Relaxed structures: Cmc21 SrBi2Ta2O9(110) on P63/mmc MoSe2(0001)

1 cell of SrBi2Ta2O9(110) on 8 of MoSe2(0001), with [001] along [1-100]; the film is strained by +4.4% and +3.9% in the plane and −1.9% along its normal. The learned potential PET-MAD placed the film on the substrate, for up to three pairs of terminations. DFT then relaxed up to 6 Å on each side of the interface, with the rest of the substrate held and the rest of the film rigid, and the same atoms of each slab alone.

The interface (16 Bi, 32 Mo, 72 O, 64 Se, 8 Sr and 16 Ta atoms), relaxed in r2SCAN+rVV10:
208
Lattice="0 5.733 0 -13.2399 0 0 0 0 60.48" pbc="T T F"
Se -11.58 0.955 6.816
Se -8.27 0.955 6.816
Se -4.96 0.955 6.816
Se -1.65 0.955 6.816
Se -13.235 3.822 6.816
Se -9.925 3.822 6.816
Se -6.615 3.822 6.816
Se -3.305 3.822 6.816
Mo -13.237 1.91 8.47
Mo -9.927 1.91 8.47
Mo -6.617 1.91 8.47
Mo -3.307 1.91 8.47
Mo -11.582 4.777 8.47
Mo -8.272 4.777 8.47
Mo -4.962 4.777 8.47
Mo -1.652 4.777 8.47
Se -11.582 0.954 10.12
Se -8.272 0.954 10.12
Se -4.962 0.954 10.12
Se -1.653 0.954 10.12
Se -13.237 3.821 10.12
Se -9.928 3.821 10.12
Se -6.617 3.821 10.12
Se -3.307 3.821 10.12
Se -9.93 1.911 13.404
Se -6.62 1.911 13.404
Se -3.31 1.911 13.404
Se 0 1.911 13.404
Se -11.585 4.777 13.404
Se -8.275 4.777 13.404
Se -4.965 4.777 13.404
Se -1.655 4.777 13.404
Mo -11.585 0.956 15.064
Mo -8.275 0.956 15.064
Mo -4.965 0.956 15.064
Mo -1.655 0.956 15.064
Mo -9.93 3.822 15.064
Mo -6.62 3.822 15.064
Mo -3.31 3.822 15.064
Mo 0 3.822 15.064
Se -9.93 1.911 16.723
Se -6.62 1.911 16.723
Se -3.31 1.911 16.723
Se 0 1.911 16.723
Se -11.585 4.777 16.723
Se -8.275 4.777 16.723
Se -4.965 4.777 16.723
Se -1.655 4.777 16.723
Se -11.585 0.956 19.967
Se -8.275 0.956 19.967
Se -4.965 0.956 19.967
Se -1.655 0.956 19.967
Se -9.93 3.822 19.967
Se -6.62 3.822 19.967
Se -3.31 3.822 19.967
Se 0 3.822 19.967
Mo -9.93 1.911 21.627
Mo -6.62 1.911 21.627
Mo -3.31 1.911 21.627
Mo 0 1.911 21.627
Mo -11.585 4.777 21.627
Mo -8.275 4.777 21.627
Mo -4.965 4.777 21.627
Mo -1.655 4.777 21.627
Se -11.585 0.956 23.286
Se -8.275 0.956 23.286
Se -4.965 0.956 23.286
Se -1.655 0.956 23.286
Se -9.93 3.822 23.286
Se -6.62 3.822 23.286
Se -3.31 3.822 23.286
Se 0 3.822 23.286
Se -0.009 1.91 26.533
Se -11.582 4.786 26.536
Se -8.285 4.786 26.549
Se -1.671 4.791 26.533
Se -9.928 1.912 26.551
Se -6.63 1.91 26.571
Se -3.334 1.918 26.562
Se -4.99 4.796 26.562
Mo -11.592 0.967 28.199
Mo -8.288 0.954 28.224
Mo -4.979 0.965 28.24
Mo -1.662 0.969 28.204
Mo -9.933 3.824 28.202
Mo -6.647 3.827 28.212
Mo -3.325 3.839 28.2
Mo -0.005 3.826 28.176
Se -11.593 4.785 29.845
Se -1.65 4.777 29.818
Se -9.946 1.916 29.872
Se -6.643 1.923 29.889
Se -3.305 1.944 29.874
Se -0.003 1.927 29.857
Se -8.299 4.775 29.879
Se -4.993 4.769 29.863
O -3.169 5.506 32.068
O -7.064 5.605 32.793
Bi -0.019 4.88 32.929
O -1.046 1.258 33.235
Ta -2.976 1.132 33.258
O -4.96 1.616 33.254
Sr -4.981 4.168 33.298
O -11.712 3.407 33.531
O -11.644 0.351 33.638
Ta -6.842 1.106 34.094
O -2.937 2.969 34.317
Bi -10.109 4.741 34.614
O -8.595 1.34 34.732
O -3.158 5.731 34.718
Bi -12.485 1.952 34.875
O -0.64 4.431 34.915
O -6.299 2.912 35.096
O -6.116 5.677 35.373
Ta -2.352 4.151 35.773
O -10.826 3.075 35.995
O -10.847 0.204 36.26
Sr -4.307 1.462 36.292
O -4.217 4.033 36.488
Ta -6.412 4.107 36.65
O -8.25 4.074 36.727
O -1.886 2.644 36.945
Bi -9.366 1.859 36.959
O -1.972 5.531 37.151
O -6.085 2.588 37.881
Bi -11.778 4.702 38.008
O -6.044 5.447 38.09
O -12.927 1.163 38.329
Ta -1.551 1.324 38.394
O -3.738 1.221 38.648
O -10.359 3.015 38.721
Sr -3.652 4.227 38.857
O -10.283 0.142 39.021
Ta -5.708 1.298 39.297
O -1.678 2.722 39.737
O -1.648 5.593 39.838
O -7.471 1.196 40.053
Bi -8.6 4.79 40.083
Bi -11.214 1.864 40.302
O -12.476 4.029 40.284
O -5.081 2.761 40.471
O -5.033 5.626 40.632
Ta -0.974 4.191 41.031
O -9.606 3.042 41.348
Sr -3.035 1.361 41.478
O -9.546 0.2 41.63
O -2.992 4.087 41.69
Ta -5.125 4.165 41.941
O -7.019 4.09 42
Bi -8.082 1.875 42.348
O -0.671 2.614 42.282
O -0.652 5.482 42.431
O -4.825 2.588 43.177
Bi -10.518 4.702 43.303
O -4.784 5.447 43.386
O -11.667 1.163 43.625
Ta -0.291 1.324 43.69
O -2.478 1.221 43.943
O -9.099 3.015 44.016
Sr -2.393 4.227 44.152
O -9.023 0.142 44.317
Ta -4.448 1.298 44.592
O -0.418 2.722 45.032
O -0.388 5.593 45.133
O -6.211 1.196 45.349
Bi -7.34 4.79 45.379
Bi -9.954 1.864 45.598
O -11.216 4.029 45.579
O -3.821 2.761 45.767
O -3.773 5.626 45.928
Ta -12.954 4.191 46.327
O -8.346 3.042 46.643
Sr -1.775 1.361 46.773
O -8.286 0.2 46.926
O -1.732 4.087 46.985
Ta -3.865 4.165 47.237
O -5.759 4.09 47.295
Bi -6.822 1.875 47.643
O -12.651 2.614 47.578
O -12.631 5.482 47.726
O -3.498 2.645 48.482
Bi -9.287 4.736 48.708
O -3.553 5.484 48.72
O -10.422 1.197 48.851
Ta -12.255 1.251 48.982
O -1.232 1.163 49.14
Sr -1.113 4.306 49.332
O -7.774 3.088 49.396
O -7.82 0.228 49.648
Ta -3.069 1.25 49.876
O -12.551 2.808 50.261
O -12.372 0.056 50.514
O -4.769 1.573 50.77
Bi -6.162 4.84 50.771
O -2.242 2.828 50.938
O -10.07 4.238 50.883
Bi -8.515 1.887 51.045
O -2.48 0.097 51.336
Ta -11.826 3.975 51.538
O -6.988 3.229 52.021
O -6.943 0.566 52.119
Sr -0.435 1.314 52.345
Ta -2.424 3.982 52.379
O -4.362 4.105 52.409
O -0.44 4.491 52.358
Bi -5.371 2.038 52.734
O -11.584 2.725 52.812
O -2.187 2.73 53.655

The strained slab of Cmc21 SrBi2Ta2O9(110) alone (16 Bi, 72 O, 8 Sr and 16 Ta atoms), relaxed in r2SCAN+rVV10:
112
Lattice="0 5.733 0 -13.2399 0 0 0 0 35.84" pbc="T T F"
O -3.199 5.603 7.078
Bi -0.036 4.924 8.022
O -7.079 5.575 7.951
Ta -3.002 1.119 8.362
O -1.063 1.241 8.371
O -4.986 1.629 8.367
Sr -4.989 4.181 8.4
O -11.741 3.438 8.662
O -11.665 0.374 8.758
Ta -6.848 1.104 9.216
O -2.954 2.955 9.43
Bi -10.129 4.75 9.729
O -3.217 5.684 9.789
O -8.601 1.358 9.857
Bi -12.501 1.972 10
O -0.682 4.454 9.975
O -6.3 2.927 10.213
O -6.12 5.691 10.509
Ta -2.37 4.146 10.879
O -10.832 3.081 11.112
O -10.861 0.207 11.377
Sr -4.305 1.455 11.404
O -4.217 4.029 11.608
Ta -6.422 4.107 11.765
O -8.26 4.072 11.851
Bi -9.368 1.863 12.071
O -1.878 2.657 12.059
O -1.985 5.553 12.238
O -6.088 2.589 12.996
Bi -11.781 4.704 13.122
O -6.047 5.448 13.204
O -12.93 1.164 13.444
Ta -1.554 1.325 13.508
O -3.741 1.222 13.762
O -10.362 3.017 13.835
Sr -3.656 4.229 13.971
O -10.286 0.144 14.135
Ta -5.711 1.3 14.411
O -1.681 2.724 14.851
O -1.651 5.595 14.952
O -7.474 1.198 15.168
Bi -8.603 4.792 15.198
Bi -11.217 1.865 15.417
O -12.479 4.031 15.398
O -5.084 2.763 15.585
O -5.037 5.628 15.746
Ta -0.977 4.193 16.145
O -9.609 3.044 16.462
Sr -3.039 1.363 16.592
O -9.549 0.202 16.744
O -2.995 4.089 16.804
O -7.022 4.091 17.114
Ta -5.128 4.166 17.055
O -0.674 2.615 17.397
Bi -8.085 1.877 17.462
O -0.655 5.484 17.545
O -4.828 2.589 18.291
Bi -10.521 4.704 18.418
O -4.787 5.448 18.5
O -11.67 1.164 18.739
Ta -0.294 1.325 18.804
O -2.481 1.222 19.058
O -9.102 3.017 19.131
Sr -2.396 4.229 19.267
O -9.026 0.144 19.431
Ta -4.451 1.3 19.707
O -0.421 2.724 20.146
O -0.391 5.595 20.248
O -6.214 1.198 20.463
Bi -7.343 4.792 20.493
Bi -9.958 1.865 20.712
O -11.219 4.031 20.694
O -3.824 2.763 20.881
O -3.777 5.628 21.042
Ta -12.957 4.193 21.441
O -8.349 3.044 21.758
Sr -1.779 1.363 21.888
O -8.289 0.202 22.04
O -1.735 4.089 22.1
O -5.762 4.091 22.41
Ta -3.868 4.166 22.351
O -12.654 2.615 22.692
Bi -6.825 1.877 22.758
O -12.635 5.484 22.841
O -3.502 2.647 23.596
Bi -9.29 4.738 23.822
O -3.556 5.486 23.834
O -10.426 1.199 23.965
Ta -12.258 1.253 24.097
O -1.235 1.164 24.254
Sr -1.116 4.307 24.446
O -7.777 3.09 24.51
O -7.823 0.23 24.762
Ta -3.072 1.251 24.99
O -12.554 2.809 25.375
O -12.375 0.058 25.628
O -4.772 1.575 25.884
Bi -6.165 4.842 25.885
O -10.073 4.239 25.998
O -2.245 2.829 26.052
Bi -8.518 1.889 26.159
O -2.483 0.099 26.451
Ta -11.829 3.976 26.652
O -6.991 3.231 27.135
O -6.946 0.567 27.233
Sr -0.438 1.316 27.459
Ta -2.427 3.983 27.493
O -4.365 4.106 27.524
O -0.443 4.492 27.473
Bi -5.375 2.04 27.848
O -11.587 2.727 27.926
O -2.19 2.732 28.77

The interface (16 Bi, 32 Mo, 72 O, 64 Se, 8 Sr and 16 Ta atoms), relaxed in r2SCAN+rVV10:
208
Lattice="0 5.733 0 -13.2399 0 0 0 0 60.48" pbc="T T F"
Se -11.58 0.955 6.78
Se -8.27 0.955 6.78
Se -4.96 0.955 6.78
Se -1.65 0.955 6.78
Se -13.235 3.822 6.78
Se -9.925 3.822 6.78
Se -6.615 3.822 6.78
Se -3.305 3.822 6.78
Mo -13.237 1.91 8.434
Mo -9.927 1.91 8.434
Mo -6.617 1.91 8.434
Mo -3.307 1.91 8.434
Mo -11.582 4.777 8.434
Mo -8.272 4.777 8.434
Mo -4.962 4.777 8.434
Mo -1.652 4.777 8.434
Se -11.582 0.954 10.083
Se -8.272 0.954 10.083
Se -4.962 0.954 10.083
Se -1.653 0.954 10.083
Se -13.237 3.821 10.083
Se -9.928 3.821 10.083
Se -6.617 3.821 10.083
Se -3.307 3.821 10.083
Se -9.93 1.911 13.368
Se -6.62 1.911 13.368
Se -3.31 1.911 13.368
Se 0 1.911 13.368
Se -11.585 4.777 13.368
Se -8.275 4.777 13.368
Se -4.965 4.777 13.368
Se -1.655 4.777 13.368
Mo -11.585 0.956 15.027
Mo -8.275 0.956 15.027
Mo -4.965 0.956 15.027
Mo -1.655 0.956 15.027
Mo -9.93 3.822 15.027
Mo -6.62 3.822 15.027
Mo -3.31 3.822 15.027
Mo 0 3.822 15.027
Se -9.93 1.911 16.687
Se -6.62 1.911 16.687
Se -3.31 1.911 16.687
Se 0 1.911 16.687
Se -11.585 4.777 16.687
Se -8.275 4.777 16.687
Se -4.965 4.777 16.687
Se -1.655 4.777 16.687
Se -11.585 0.956 19.931
Se -8.275 0.956 19.931
Se -4.965 0.956 19.931
Se -1.655 0.956 19.931
Se -9.93 3.822 19.931
Se -6.62 3.822 19.931
Se -3.31 3.822 19.931
Se 0 3.822 19.931
Mo -9.93 1.911 21.59
Mo -6.62 1.911 21.59
Mo -3.31 1.911 21.59
Mo 0 1.911 21.59
Mo -11.585 4.777 21.59
Mo -8.275 4.777 21.59
Mo -4.965 4.777 21.59
Mo -1.655 4.777 21.59
Se -11.585 0.956 23.25
Se -8.275 0.956 23.25
Se -4.965 0.956 23.25
Se -1.655 0.956 23.25
Se -9.93 3.822 23.25
Se -6.62 3.822 23.25
Se -3.31 3.822 23.25
Se 0 3.822 23.25
Se -9.935 1.893 26.507
Se -6.613 1.894 26.516
Se -3.312 1.893 26.537
Se -0.016 1.905 26.539
Se -11.596 4.776 26.508
Se -8.27 4.766 26.501
Se -4.97 4.769 26.517
Se -1.669 4.781 26.536
Mo -9.929 3.813 28.148
Mo -11.588 0.949 28.18
Mo -8.272 0.942 28.165
Mo -4.971 0.938 28.19
Mo -1.665 0.952 28.212
Mo -6.622 3.806 28.168
Mo -3.331 3.809 28.178
Mo -0.004 3.825 28.179
Se -13.232 1.929 29.846
Se -9.919 1.903 29.813
Se -6.629 1.899 29.838
Se -11.567 4.765 29.811
Se -8.278 4.763 29.819
Se -4.985 4.757 29.843
Se -1.681 4.753 29.831
Se -3.33 1.908 29.856
O -13.147 5.527 32.056
O -3.739 5.663 32.703
Bi -9.941 3.657 32.896
O -11.103 1.665 33.022
Ta -12.943 1.203 33.176
O -1.671 1.736 33.166
Sr -1.692 4.234 33.268
O -8.332 5.106 33.532
O -8.366 2.432 33.637
Ta -3.517 1.151 34.009
O -12.98 3.026 34.413
Bi -6.782 3.718 34.597
O -13.005 0.11 34.676
O -5.247 1.437 34.681
O -10.571 4.303 34.846
Bi -9.103 0.767 34.917
O -2.959 2.935 35.195
O -2.736 5.71 35.221
Ta -12.29 4.207 35.75
O -7.497 5.404 36.002
O -7.52 2.526 36.242
Sr -0.989 1.491 36.283
O -0.914 4.264 36.51
Ta -3.041 4.217 36.631
O -4.891 4.492 36.648
Bi -5.991 0.819 36.982
O -11.804 5.73 37.034
O -11.872 2.846 37.055
O -2.749 0.08 37.878
Bi -8.442 3.699 38.005
O -2.707 2.954 38.087
O -9.591 1.505 38.326
Ta -11.455 1.344 38.391
O -0.402 1.447 38.645
O -7.023 5.386 38.718
Sr -0.316 4.173 38.854
O -6.947 2.525 39.018
Ta -2.372 1.369 39.294
O -11.581 5.678 39.734
O -11.552 2.808 39.835
O -4.135 1.472 40.05
Bi -5.264 3.611 40.08
Bi -7.878 0.804 40.299
O -9.14 4.372 40.281
O -1.744 5.64 40.468
O -1.697 2.775 40.629
Ta -10.878 4.21 41.028
O -6.27 5.359 41.345
Sr -12.939 1.307 41.475
O -6.21 2.467 41.627
O -12.896 4.314 41.687
Ta -1.789 4.236 41.938
O -3.683 4.311 41.997
O -10.574 0.054 42.28
Bi -4.746 0.793 42.345
O -10.555 2.919 42.428
O -1.489 0.08 43.174
Bi -7.182 3.699 43.301
O -1.447 2.954 43.383
O -8.331 1.505 43.622
Ta -10.195 1.344 43.687
O -12.382 1.447 43.941
O -5.763 5.386 44.014
Sr -12.296 4.173 44.149
O -5.687 2.525 44.314
Ta -1.112 1.369 44.589
O -10.321 5.678 45.029
O -10.292 2.808 45.13
O -2.874 1.472 45.346
Bi -4.004 3.611 45.376
Bi -6.618 0.804 45.595
O -7.88 4.372 45.576
O -0.484 5.64 45.764
O -0.437 2.775 45.925
Ta -9.618 4.21 46.324
O -5.01 5.359 46.64
Sr -11.679 1.307 46.77
O -4.95 2.467 46.923
O -11.636 4.314 46.983
Ta -0.529 4.236 47.234
O -2.423 4.311 47.292
O -9.315 0.054 47.575
Bi -3.486 0.793 47.64
O -9.295 2.919 47.723
O -0.176 0.022 48.553
O -0.184 2.915 48.634
Bi -5.993 3.69 48.693
Ta -8.962 1.334 49.001
O -7.119 1.629 48.957
O -11.105 1.383 49.11
Sr -11.035 4.346 49.34
O -4.431 5.382 49.409
O -4.475 2.529 49.647
Ta -12.944 1.348 49.881
O -9.041 0.088 50.448
O -9.288 2.855 50.377
Bi -2.865 3.63 50.737
O -1.424 1.444 50.814
O -6.76 4.269 50.891
O -12.203 2.927 51.008
Bi -5.167 0.865 51.052
O -12.265 0.147 51.198
Ta -8.495 4.015 51.596
O -3.596 5.307 52.019
O -3.655 2.236 52.124
Sr -10.327 1.386 52.382
Ta -12.276 4.066 52.47
O -10.326 4.614 52.451
O -0.888 4.547 52.62
Bi -2.011 0.788 52.748
O -8.28 2.79 52.889
O -12.042 2.764 53.69

The strained slab of Cmc21 SrBi2Ta2O9(110) alone (16 Bi, 72 O, 8 Sr and 16 Ta atoms), relaxed in r2SCAN+rVV10:
112
Lattice="0 5.733 0 -13.2399 0 0 0 0 35.84" pbc="T T F"
O -13.201 5.605 7.055
O -3.74 5.646 7.837
Bi -9.963 3.656 7.985
O -11.15 1.722 8.06
Ta -12.975 1.196 8.25
O -1.686 1.76 8.255
Sr -1.687 4.252 8.358
O -8.399 2.437 8.742
O -8.34 5.107 8.653
Ta -3.518 1.147 9.121
O -13 3.004 9.541
O -13.03 0.069 9.727
Bi -6.806 3.733 9.7
O -5.245 1.417 9.814
O -10.594 4.3 9.914
Bi -9.1 0.774 10.041
O -2.956 2.939 10.302
O -2.719 5.714 10.33
Ta -12.303 4.201 10.848
O -7.498 5.407 11.113
O -7.54 2.521 11.335
Sr -0.974 1.476 11.382
O -0.913 4.276 11.622
Ta -3.04 4.218 11.734
O -4.892 4.501 11.748
O -11.813 0.021 12.115
Bi -5.977 0.822 12.082
O -11.866 2.862 12.165
O -2.751 0.083 12.982
Bi -8.444 3.701 13.108
O -2.709 2.957 13.191
O -9.593 1.508 13.43
Ta -11.457 1.347 13.495
O -0.404 1.45 13.748
O -7.025 5.388 13.821
Sr -0.318 4.176 13.957
O -6.949 2.528 14.122
Ta -2.374 1.372 14.397
O -11.584 5.681 14.837
O -11.554 2.811 14.938
O -4.137 1.475 15.154
Bi -5.266 3.613 15.184
Bi -7.88 0.807 15.403
O -9.142 4.375 15.384
O -1.746 5.643 15.572
O -1.699 2.778 15.733
Ta -10.88 4.213 16.132
O -6.272 5.362 16.448
Sr -12.941 1.31 16.578
O -6.212 2.47 16.731
O -12.898 4.316 16.791
Ta -1.791 4.239 17.042
O -3.685 4.314 17.1
O -10.577 0.057 17.383
Bi -4.748 0.796 17.448
O -10.557 2.922 17.531
O -1.491 0.083 18.277
Bi -7.184 3.701 18.404
O -1.45 2.957 18.486
O -8.333 1.508 18.726
Ta -10.197 1.347 18.79
O -12.384 1.45 19.044
O -5.765 5.388 19.117
Sr -12.298 4.176 19.253
O -5.689 2.528 19.417
Ta -1.114 1.372 19.693
O -10.324 5.681 20.133
O -10.294 2.811 20.234
O -2.877 1.475 20.45
Bi -4.006 3.613 20.48
Bi -6.62 0.807 20.698
O -7.882 4.375 20.68
O -0.486 5.643 20.867
O -0.439 2.778 21.028
Ta -9.62 4.213 21.427
O -5.012 5.362 21.744
Sr -11.681 1.31 21.874
O -4.952 2.47 22.026
O -11.638 4.316 22.086
Ta -0.531 4.239 22.337
O -2.425 4.314 22.396
O -9.317 0.057 22.679
Bi -3.488 0.796 22.744
O -9.297 2.922 22.827
O -0.178 0.025 23.657
O -0.186 2.918 23.738
Bi -5.995 3.693 23.796
Ta -8.964 1.337 24.104
O -7.121 1.632 24.061
O -11.107 1.386 24.214
Sr -11.037 4.349 24.444
O -4.433 5.385 24.512
O -4.477 2.532 24.751
Ta -12.946 1.351 24.985
O -9.29 2.858 25.481
O -9.043 0.091 25.552
Bi -2.867 3.632 25.841
O -1.426 1.447 25.917
O -6.762 4.272 25.995
O -12.205 2.93 26.111
Bi -5.169 0.868 26.156
O -12.267 0.149 26.302
Ta -8.498 4.018 26.699
O -3.598 5.31 27.122
O -3.658 2.239 27.227
Sr -10.329 1.389 27.485
Ta -12.278 4.069 27.574
O -10.328 4.617 27.555
O -0.89 4.55 27.724
Bi -2.013 0.791 27.851
O -8.282 2.793 27.992
O -12.044 2.767 28.793

The interface (16 Bi, 32 Mo, 72 O, 64 Se, 8 Sr and 16 Ta atoms), relaxed in r2SCAN+rVV10:
208
Lattice="0 5.733 0 -13.2399 0 0 0 0 60.48" pbc="T T F"
Se -11.58 0.955 6.565
Se -8.27 0.955 6.565
Se -4.96 0.955 6.565
Se -1.65 0.955 6.565
Se -13.235 3.822 6.565
Se -9.925 3.822 6.565
Se -6.615 3.822 6.565
Se -3.305 3.822 6.565
Mo -13.237 1.91 8.219
Mo -9.927 1.91 8.219
Mo -6.617 1.91 8.219
Mo -3.307 1.91 8.219
Mo -11.582 4.777 8.219
Mo -8.272 4.777 8.219
Mo -4.962 4.777 8.219
Mo -1.652 4.777 8.219
Se -11.582 0.954 9.868
Se -8.272 0.954 9.868
Se -4.962 0.954 9.868
Se -1.653 0.954 9.868
Se -13.237 3.821 9.868
Se -9.928 3.821 9.868
Se -6.617 3.821 9.868
Se -3.307 3.821 9.868
Se -9.93 1.911 13.153
Se -6.62 1.911 13.153
Se -3.31 1.911 13.153
Se 0 1.911 13.153
Se -11.585 4.777 13.153
Se -8.275 4.777 13.153
Se -4.965 4.777 13.153
Se -1.655 4.777 13.153
Mo -11.585 0.956 14.812
Mo -8.275 0.956 14.812
Mo -4.965 0.956 14.812
Mo -1.655 0.956 14.812
Mo -9.93 3.822 14.812
Mo -6.62 3.822 14.812
Mo -3.31 3.822 14.812
Mo 0 3.822 14.812
Se -9.93 1.911 16.472
Se -6.62 1.911 16.472
Se -3.31 1.911 16.472
Se 0 1.911 16.472
Se -11.585 4.777 16.472
Se -8.275 4.777 16.472
Se -4.965 4.777 16.472
Se -1.655 4.777 16.472
Se -11.585 0.956 19.716
Se -8.275 0.956 19.716
Se -4.965 0.956 19.716
Se -1.655 0.956 19.716
Se -9.93 3.822 19.716
Se -6.62 3.822 19.716
Se -3.31 3.822 19.716
Se 0 3.822 19.716
Mo -9.93 1.911 21.375
Mo -6.62 1.911 21.375
Mo -3.31 1.911 21.375
Mo 0 1.911 21.375
Mo -11.585 4.777 21.375
Mo -8.275 4.777 21.375
Mo -4.965 4.777 21.375
Mo -1.655 4.777 21.375
Se -11.585 0.956 23.035
Se -8.275 0.956 23.035
Se -4.965 0.956 23.035
Se -1.655 0.956 23.035
Se -9.93 3.822 23.035
Se -6.62 3.822 23.035
Se -3.31 3.822 23.035
Se 0 3.822 23.035
Se -9.967 1.901 26.274
Se -6.635 1.904 26.273
Se -3.313 1.913 26.306
Se -0.026 1.909 26.314
Se -8.304 4.747 26.272
Se -11.615 4.765 26.308
Se -4.971 4.771 26.3
Se -1.665 4.772 26.324
Mo -8.307 0.93 27.908
Mo -4.981 0.96 27.943
Mo -6.648 3.815 27.94
Mo -11.603 0.952 27.954
Mo -1.671 0.95 27.977
Mo -9.949 3.801 27.951
Mo -3.321 3.817 27.972
Mo -0.016 3.811 27.983
Se -9.928 1.885 29.593
Se -6.68 1.883 29.561
Se -3.331 1.904 29.626
Se -0.007 1.895 29.638
Se -11.59 4.781 29.617
Se -8.303 4.769 29.601
Se -4.992 4.79 29.593
Se -1.667 4.773 29.642
O -11.238 2.921 31.93
Bi -5.412 3.056 32.507
O -1.917 1.242 33.088
O -8.643 2.764 33.387
O -3.581 3.604 33.405
Ta -10.452 2.974 33.522
O -6.202 4.663 33.487
Sr -13.095 5.731 33.538
O -0.276 3.334 33.943
O -5.801 1.763 34.115
Ta -2.017 2.723 34.13
O -10.9 4.597 34.456
O -11.105 1.54 34.603
Bi -4.899 5.517 34.905
Bi -7.395 2.44 35.457
O -2.075 4.612 35.472
O -2.017 1.791 35.793
O -8.735 0.253 35.901
Ta -10.545 0.124 35.978
O -12.875 0.188 36.085
O -6.056 4.123 36.231
Sr -12.749 2.918 36.386
O -5.952 1.068 36.578
Ta -1.508 0.051 36.792
O -10.76 4.417 37.247
O -10.729 1.563 37.354
O -3.26 0.257 37.698
Bi -4.268 2.291 37.704
O -8.304 3.113 37.846
Bi -6.957 5.229 37.867
O -0.862 4.391 38.024
O -0.829 1.526 38.192
Ta -10.01 2.961 38.591
O -5.402 4.11 38.907
Sr -12.071 0.059 39.038
O -5.342 1.219 39.19
O -12.028 3.065 39.25
Ta -0.921 2.988 39.501
O -2.815 3.063 39.559
O -9.707 4.539 39.842
Bi -3.878 5.277 39.907
O -9.687 1.671 39.99
O -0.621 4.565 40.737
O -0.579 1.706 40.946
Bi -6.314 2.45 40.863
Ta -9.327 0.096 41.249
O -7.463 0.257 41.185
O -11.514 0.199 41.503
O -4.895 4.137 41.576
Sr -11.428 2.925 41.712
O -4.819 1.277 41.876
Ta -0.244 0.121 42.152
O -9.454 4.43 42.592
O -9.424 1.56 42.693
O -2.006 0.224 42.909
Bi -3.136 2.362 42.939
O -7.012 3.124 43.139
Bi -5.75 5.289 43.158
O -12.856 4.391 43.326
O -12.809 1.526 43.488
Ta -8.75 2.961 43.886
O -4.142 4.11 44.203
Sr -10.811 0.059 44.333
O -4.082 1.219 44.485
O -10.768 3.065 44.545
Ta -12.901 2.988 44.797
O -1.555 3.063 44.855
O -8.447 4.539 45.138
Bi -2.618 5.277 45.203
O -8.427 1.671 45.286
O -12.601 4.565 46.032
O -12.559 1.706 46.241
Bi -5.054 2.45 46.159
Ta -8.067 0.096 46.545
O -6.203 0.257 46.48
O -10.254 0.199 46.799
O -3.635 4.137 46.872
Sr -10.168 2.925 47.008
O -3.559 1.277 47.172
Ta -12.224 0.121 47.448
O -8.194 4.43 47.888
O -8.164 1.56 47.989
O -0.747 0.224 48.204
Bi -1.876 2.362 48.234
O -5.753 3.197 48.324
Bi -4.693 5.202 48.353
O -11.553 4.367 48.615
O -11.486 1.506 48.837
Ta -7.492 2.934 49.256
O -3.009 3.959 49.489
Sr -9.479 0.075 49.637
O -2.864 1.288 49.856
O -9.376 3.032 49.976
Ta -11.68 2.978 50.062
O -0.27 3.054 50.112
O -7.058 4.663 50.292
O -6.814 1.732 50.483
Bi -1.586 5.316 50.608
Bi -4.077 2.671 51.14
O -11.183 4.575 51.216
O -11.362 1.871 51.727
Ta -7.013 5.679 51.915
O -3.217 4.682 51.955
O -8.709 0.656 52.077
Ta -11.748 0.106 52.5
O -2.824 1.846 52.636
Sr -9.315 3.153 52.632
O -5.419 0.782 52.655
O -0.31 5.617 52.683
O -7.179 4.232 52.997
Bi -3.627 0.221 53.562
O -10.835 5.245 53.91
